Relaxed structures: Im-3m Na(110) on P42/mnm MoO2(100)

9 cells of Na(110) on 8 of MoO2(100), with [1-12] along [010]; the film is strained by −0.4% and −4.1% in the plane and +1.9% along its normal. The learned potential PET-MAD placed the film on the substrate, for up to three pairs of terminations. DFT then relaxed up to 6 Å on each side of the interface, with the rest of the substrate held and the rest of the film rigid, and the same atoms of each slab alone.

The interface (Mo40Na36O80), relaxed in r2SCAN+rVV10:
156
Lattice="0 9.8239 0 -10.8228 0 0 0 0 36" pbc="T T F"
O -9.476 0.172 6.552
O -6.77 0.172 6.552
O -4.064 0.172 6.552
O -1.359 0.172 6.552
O -9.476 5.083 6.552
O -6.77 5.083 6.552
O -4.064 5.083 6.552
O -1.359 5.083 6.552
Mo -8.121 0.019 7.892
Mo -5.415 0.019 7.892
Mo -2.71 0.019 7.892
Mo -0.004 0.019 7.892
Mo -8.121 4.931 7.892
Mo -5.415 4.931 7.892
Mo -2.71 4.931 7.892
Mo -0.004 4.931 7.892
O -9.471 3.776 8.764
O -6.766 3.776 8.764
O -4.06 3.776 8.764
O -1.354 3.776 8.764
O -9.471 8.688 8.764
O -6.766 8.688 8.764
O -4.06 8.688 8.764
O -1.354 8.688 8.764
O -8.117 1.397 9.136
O -5.411 1.397 9.136
O -2.705 1.397 9.136
O 0.001 1.397 9.136
O -8.117 6.309 9.136
O -5.411 6.309 9.136
O -2.705 6.309 9.136
O 0.001 6.309 9.136
Mo -9.471 2.443 10.308
Mo -6.765 2.443 10.308
Mo -4.059 2.443 10.308
Mo -1.354 2.443 10.308
Mo -9.471 7.355 10.308
Mo -6.765 7.355 10.308
Mo -4.059 7.355 10.308
Mo -1.354 7.355 10.308
O -8.118 3.531 11.312
O -5.412 3.531 11.312
O -2.707 3.531 11.312
O -0.001 3.531 11.312
O -8.118 8.443 11.312
O -5.412 8.443 11.312
O -2.707 8.443 11.312
O -0.001 8.443 11.312
O -9.47 1.068 11.633
O -6.764 1.068 11.633
O -4.058 1.068 11.633
O -1.353 1.068 11.633
O -9.47 5.98 11.633
O -6.764 5.98 11.633
O -4.058 5.98 11.633
O -1.353 5.98 11.633
Mo -8.117 0 12.725
Mo -5.411 0 12.725
Mo -2.706 0 12.725
Mo 0 0 12.725
Mo -8.117 4.912 12.725
Mo -5.411 4.912 12.725
Mo -2.706 4.912 12.725
Mo 0 4.912 12.725
O -9.495 3.845 13.817
O -4.081 3.848 13.815
O -6.742 3.859 13.803
O -1.333 3.872 13.8
O -9.451 8.772 13.787
O -6.786 8.758 13.774
O -4.037 8.772 13.79
O -1.376 8.77 13.786
O -10.808 1.344 14.081
O -5.39 1.341 14.08
O -8.137 6.275 14.076
O -2.725 6.276 14.081
O -8.113 1.438 14.169
O -2.701 1.448 14.157
O -5.414 6.367 14.179
O -0.004 6.375 14.179
Mo -6.898 7.398 15.127
Mo -1.489 7.401 15.142
Mo -9.589 2.412 15.21
Mo -4.166 2.419 15.2
Mo -6.617 2.454 15.153
Mo -1.211 2.469 15.159
Mo -9.348 7.416 15.151
Mo -3.933 7.415 15.153
O -5.462 8.387 16.211
O -0.04 8.392 16.232
O -8.114 3.416 16.282
O -2.699 3.447 16.296
O -5.397 3.533 16.346
O -8.094 8.516 16.288
O -2.707 8.504 16.332
O -10.811 3.538 16.364
O -1.309 1.098 16.526
O -6.711 1.089 16.553
O -9.425 6.043 16.642
O -6.811 6.019 16.643
O -1.394 6.03 16.641
O -9.503 1.044 16.744
O -4.072 1.046 16.704
O -4.028 6.056 16.665
Mo -8.117 4.851 17.509
Mo -2.716 4.887 17.539
Mo -2.515 0.014 17.637
Mo -5.414 4.939 17.552
Mo -10.812 4.966 17.56
Mo -5.516 9.699 17.561
Mo -0.117 9.71 17.579
Mo -7.917 9.788 17.654
O -9.453 9.123 18.807
O -6.71 8.68 18.88
O -4.06 9.304 18.88
O -6.791 4.852 19.015
O -4.061 5.048 19.017
O -1.363 5.024 19.001
O -9.431 5.099 18.991
O -1.301 9.256 19.16
Na -8.366 7.229 19.557
Na -4.93 7.304 19.648
Na -1.173 7.099 19.949
Na -8.464 3.766 20.484
Na -5.242 3.816 20.487
Na -2.954 0.12 20.75
Na -10.354 0.179 20.68
Na -6.554 0.2 20.742
Na -1.639 3.649 20.685
Na -10.119 5.563 23.456
Na -6.513 5.594 23.533
Na -2.932 5.603 23.517
Na -7.504 2.229 23.584
Na -3.906 2.243 23.564
Na -0.273 2.215 23.626
Na -8.657 8.73 23.637
Na -5.029 8.74 23.696
Na -1.426 8.729 23.717
Na -9.91 0.631 26.554
Na -6.303 0.631 26.554
Na -2.695 0.631 26.554
Na -8.708 3.906 26.554
Na -5.1 3.906 26.554
Na -1.492 3.906 26.554
Na -7.505 7.181 26.554
Na -3.898 7.181 26.554
Na -0.29 7.181 26.554
Na -7.501 2.272 29.508
Na -3.893 2.272 29.508
Na -0.285 2.272 29.508
Na -9.905 5.547 29.508
Na -6.298 5.547 29.508
Na -2.69 5.547 29.508
Na -8.703 8.822 29.508
Na -5.095 8.822 29.508
Na -1.488 8.822 29.508

The strained slab of Im-3m Na(110) alone (Na36), relaxed in r2SCAN+rVV10:
36
Lattice="0 9.8239 0 -10.8228 0 0 0 0 22.4" pbc="T T F"
Na -9.9 0.769 6.774
Na -6.294 0.769 6.784
Na -2.694 0.767 6.783
Na -8.692 4.045 6.77
Na -5.086 4.044 6.773
Na -1.483 4.036 6.768
Na -7.481 7.323 6.771
Na -3.88 7.317 6.772
Na -0.268 7.319 6.753
Na -7.499 2.414 9.721
Na -3.891 2.409 9.724
Na -0.275 2.408 9.723
Na -9.914 5.69 9.712
Na -6.298 5.681 9.719
Na -2.686 5.677 9.713
Na -8.683 8.958 9.717
Na -5.083 8.953 9.72
Na -1.473 8.953 9.716
Na -9.903 0.767 12.693
Na -6.295 0.767 12.693
Na -2.688 0.767 12.693
Na -8.7 4.042 12.693
Na -5.093 4.042 12.693
Na -1.485 4.042 12.693
Na -7.498 7.317 12.693
Na -3.89 7.317 12.693
Na -0.283 7.317 12.693
Na -7.493 2.409 15.647
Na -3.886 2.409 15.647
Na -0.278 2.409 15.647
Na -9.898 5.683 15.647
Na -6.291 5.683 15.647
Na -2.683 5.683 15.647
Na -8.696 8.958 15.647
Na -5.088 8.958 15.647
Na -1.48 8.958 15.647
